Relaxed structures: Fm-3m MgO(100) on P63/mmc LaSeF(10-10)

4 cells of MgO(100) on 1 of LaSeF(10-10), with [001] along [1-210]; the film is strained by +0.5% and −2.1% in the plane and +0.7% along its normal. The learned potential PET-MAD placed the film on the substrate, for up to three pairs of terminations. DFT then relaxed up to 6 Å on each side of the interface, with the rest of the substrate held and the rest of the film rigid, and the same atoms of each slab alone.

The interface (10 F, 10 La, 36 Mg, 36 O and 10 Se atoms), relaxed in r2SCAN+rVV10:
102
Lattice="4.2054 0 0 0 8.193 0 0 0 51.2" pbc="T T F"
F 0 2.047 6.582
La 2.102 2.048 7.793
Se 0.001 4.127 8.949
Se 0 8.161 8.95
La 2.102 6.142 10.143
F 2.104 2.046 10.152
La 0.001 2.049 11.36
F 0.001 6.142 11.385
Se 2.099 4.101 12.584
Se 2.099 8.185 12.583
F 0 2.048 13.798
La 0 6.145 13.798
La 2.103 2.048 15.012
F 2.103 6.145 15.012
Se 0 0 16.226
Se 0 4.096 16.226
F 2.103 2.048 17.44
La 2.103 6.145 17.44
La 0 2.048 18.654
F 0 6.145 18.654
Se 2.115 0.002 19.874
Se 2.115 4.093 19.875
F 0.017 2.048 21.066
La 0.035 6.145 21.086
La 2.13 2.047 22.298
F 2.146 6.144 22.29
Se 0.043 0.061 23.544
Se 0.044 4.033 23.546
La 2.237 6.143 24.66
F 0.16 6.145 25.754
O 2.306 6.144 27.577
Mg 0.21 6.144 27.719
O 0.217 0.018 27.805
Mg 2.321 0.029 27.823
Mg 0.217 2.048 27.768
O 2.32 2.048 27.77
O 0.217 4.077 27.805
Mg 2.32 4.067 27.823
Mg 0.221 0.002 29.883
O 0.221 2.048 29.912
Mg 2.324 2.048 29.894
Mg 0.221 4.094 29.883
O 2.323 4.11 29.893
O 0.218 6.144 29.869
Mg 2.32 6.144 29.894
O 2.323 8.178 29.893
Mg 2.327 -0.001 32.004
Mg 0.225 2.048 32.001
O 2.327 2.048 32.003
O 0.224 4.1 32.002
Mg 2.327 4.096 32.004
Mg 0.224 6.144 31.999
O 2.326 6.144 31.998
O 0.224 8.189 32.002
Mg 0.228 0 34.112
O 2.33 0 34.112
O 0.228 2.048 34.112
Mg 2.33 2.048 34.112
Mg 0.228 4.096 34.112
O 2.33 4.096 34.112
O 0.228 6.144 34.112
Mg 2.33 6.144 34.112
O 0.228 0 36.219
Mg 2.33 0 36.219
Mg 0.228 2.048 36.219
O 2.33 2.048 36.219
O 0.228 4.096 36.219
Mg 2.33 4.096 36.219
Mg 0.228 6.144 36.219
O 2.33 6.144 36.219
Mg 0.228 0 38.326
O 2.33 0 38.326
O 0.228 2.048 38.326
Mg 2.33 2.048 38.326
Mg 0.228 4.096 38.326
O 2.33 4.096 38.326
O 0.228 6.144 38.326
Mg 2.33 6.144 38.326
Mg 0.226 2.046 40.436
O 2.329 2.046 40.418
O 0.227 4.095 40.418
Mg 2.329 4.095 40.436
Mg 0.226 6.143 40.436
O 2.329 6.143 40.418
O 0.227 8.191 40.418
Mg 2.329 8.191 40.436
O 0.226 2.046 42.52
Mg 2.33 2.045 42.539
Mg 0.227 4.093 42.539
O 2.329 4.094 42.52
O 0.226 6.142 42.52
Mg 2.33 6.141 42.539
Mg 0.227 8.19 42.539
O 2.329 8.19 42.52
Mg 0.227 2.044 44.637
Mg 2.33 4.093 44.637
Mg 0.227 6.141 44.637
Mg 2.33 8.189 44.637
O 2.329 2.045 44.651
O 0.227 4.093 44.651
O 2.329 6.141 44.651
O 0.227 8.19 44.651

The strained slab of Fm-3m MgO(100) alone (36 Mg and 36 O atoms), relaxed in r2SCAN+rVV10:
72
Lattice="4.2054 0 0 0 8.193 0 0 0 30.24" pbc="T T F"
O 0.276 0.001 6.655
Mg 2.379 0.001 6.694
Mg 0.276 2.049 6.694
O 2.379 2.049 6.655
O 0.276 4.097 6.655
Mg 2.379 4.097 6.694
Mg 0.276 6.146 6.694
O 2.379 6.146 6.655
Mg 0.276 0.001 8.786
O 2.379 0.001 8.793
O 0.276 2.049 8.793
Mg 2.379 2.049 8.786
Mg 0.276 4.098 8.786
O 2.379 4.098 8.793
O 0.276 6.146 8.793
Mg 2.379 6.146 8.786
O 0.276 0.001 10.901
Mg 2.379 0.001 10.902
Mg 0.276 2.049 10.902
O 2.379 2.049 10.901
O 0.276 4.098 10.901
Mg 2.379 4.098 10.902
Mg 0.276 6.146 10.902
O 2.379 6.146 10.901
Mg 0.276 0.001 13.013
O 2.379 0.001 13.013
O 0.276 2.05 13.013
Mg 2.379 2.05 13.013
Mg 0.276 4.098 13.013
O 2.379 4.098 13.013
O 0.276 6.146 13.013
Mg 2.379 6.146 13.013
O 0.276 0.001 15.12
Mg 2.379 0.001 15.12
Mg 0.276 2.05 15.12
O 2.379 2.05 15.12
O 0.276 4.098 15.12
Mg 2.379 4.098 15.12
Mg 0.276 6.146 15.12
O 2.379 6.146 15.12
Mg 0.276 0.001 17.227
O 2.379 0.001 17.227
O 0.276 2.05 17.227
Mg 2.379 2.05 17.227
Mg 0.276 4.098 17.227
O 2.379 4.098 17.227
O 0.276 6.146 17.227
Mg 2.379 6.146 17.227
O 0.275 0 19.319
Mg 2.377 0 19.337
Mg 0.275 2.048 19.337
O 2.378 2.048 19.319
O 0.275 4.096 19.319
Mg 2.377 4.096 19.337
Mg 0.275 6.144 19.337
O 2.378 6.145 19.319
O 0.274 2.047 21.421
Mg 2.378 2.047 21.44
Mg 0.276 4.095 21.44
O 2.377 4.096 21.421
O 0.274 6.144 21.421
Mg 2.378 6.143 21.44
Mg 0.276 8.191 21.44
O 2.377 8.192 21.421
Mg 0.275 2.046 23.538
Mg 2.378 4.094 23.538
Mg 0.275 6.143 23.538
Mg 2.378 8.191 23.538
O 2.378 2.046 23.552
O 0.275 4.095 23.552
O 2.378 6.143 23.552
O 0.275 8.191 23.552
